Relaxed crystal structures

Cu2Ge (P-62m), relaxed in r2SCAN:
{"group": "P-62m", "cell": {"a": 6.122, "c": 3.842}, "sites": [["Cu", "3f", 0.4222, 0, 0], ["Cu", "3g", 0.7576, 0, 0.5], ["Ge", "1a", 0, 0, 0], ["Ge", "2d", "1/3", "2/3", 0.5]]}

CuAl6Ge2 (P-62m), relaxed in r2SCAN:
{"group": "P-62m", "cell": {"a": 6.649, "c": 3.83}, "sites": [["Al", "3f", 0.3828, 0, 0], ["Al", "3g", 0.7562, 0, 0.5], ["Cu", "1a", 0, 0, 0], ["Ge", "2d", "1/3", "2/3", 0.5]]}

RuAl6Ge2 (P-62m), relaxed in r2SCAN:
{"group": "P-62m", "cell": {"a": 6.793, "c": 3.692}, "sites": [["Al", "3f", 0.3743, 0, 0], ["Al", "3g", 0.7471, 0, 0.5], ["Ru", "1a", 0, 0, 0], ["Ge", "2d", "1/3", "2/3", 0.5]]}

Cu7Ge2 (P-62m), relaxed in r2SCAN:
{"group": "P-62m", "cell": {"a": 7.011, "c": 2.647}, "sites": [["Cu", "3f", 0.3562, 0, 0], ["Cu", "3g", 0.6985, 0, 0.5], ["Cu", "1a", 0, 0, 0], ["Ge", "2d", "1/3", "2/3", 0.5]]}

PdCuGe (P-62m), relaxed in r2SCAN:
{"group": "P-62m", "cell": {"a": 7.046, "c": 2.91}, "sites": [["Pd", "3f", 0.3687, 0, 0], ["Cu", "3g", 0.7023, 0, 0.5], ["Ge", "1a", 0, 0, 0], ["Ge", "2d", "1/3", "2/3", 0.5]]}

Cu6ZnGe2 (P-62m), relaxed in r2SCAN:
{"group": "P-62m", "cell": {"a": 7.044, "c": 2.674}, "sites": [["Cu", "3f", 0.3568, 0, 0], ["Cu", "3g", 0.6949, 0, 0.5], ["Zn", "1a", 0, 0, 0], ["Ge", "2d", "1/3", "2/3", 0.5]]}

TaCrGe (P-62m), relaxed in r2SCAN:
{"group": "P-62m", "cell": {"a": 6.549, "c": 3.689}, "sites": [["Ta", "3f", 0.4158, 0, 0], ["Cr", "3g", 0.7524, 0, 0.5], ["Ge", "1a", 0, 0, 0], ["Ge", "2d", "1/3", "2/3", 0.5]]}

TaCrGe (P-62m), relaxed in PBEsol:
{"group": "P-62m", "cell": {"a": 6.693, "c": 3.302}, "sites": [["Ta", "3f", 0.4019, 0, 0], ["Cr", "3g", 0.7425, 0, 0.5], ["Ge", "1a", 0, 0, 0], ["Ge", "2d", "1/3", "2/3", 0.5]]}

Cu7Ge2 (P-62m), relaxed in PBEsol:
{"group": "P-62m", "cell": {"a": 6.982, "c": 2.634}, "sites": [["Cu", "3f", 0.3566, 0, 0], ["Cu", "3g", 0.6981, 0, 0.5], ["Cu", "1a", 0, 0, 0], ["Ge", "2d", "1/3", "2/3", 0.5]]}
